Relaxed surfaces of NdOI (P4/nmm)

Miller indices refer to the conventional cell with roughly a = 4.1 Å, c = 9.1 Å. A slab's termination, or an adsorbate's site, needn't be the most stable one. Unless it was free, the lattice is the bulk crystal's, which may come from another functional.

A (001) slab (2 I, 2 Nd and 2 O atoms), relaxed in r2SCAN+rVV10:
6
Lattice="4.0684 0 0 0 4.0684 0 0 0 21.6022" pbc="T T F"
I 3.051 3.051 7.748
Nd 1.017 1.017 9.637
O 3.051 1.017 10.801
O 1.017 3.051 10.801
Nd 3.051 3.051 11.966
I 1.017 1.017 13.854

A (001) slab with H2O added as an adsorbate (2 H, 4 I, 4 Nd and 5 O atoms), relaxed in r2SCAN+rVV10 with the first 8 atoms held:
15
Lattice="4.0684 4.0684 0 -4.0684 4.0684 0 0 0 21.6022" pbc="T T F"
I -1.017 3.051 6.498
I 3.051 3.051 6.498
Nd 1.017 1.017 8.387
Nd 1.017 5.085 8.387
O -1.017 1.017 9.551
O -3.051 3.051 9.551
O 1.017 3.051 9.551
O -1.017 5.085 9.551
Nd -1.015 3.052 10.704
Nd 3.048 3.051 10.73
I 1.02 1.024 12.578
I 1.018 5.083 12.58
O -0.874 7.124 14.565
H 2.629 3.826 14.69
H -1.46 6.373 14.714
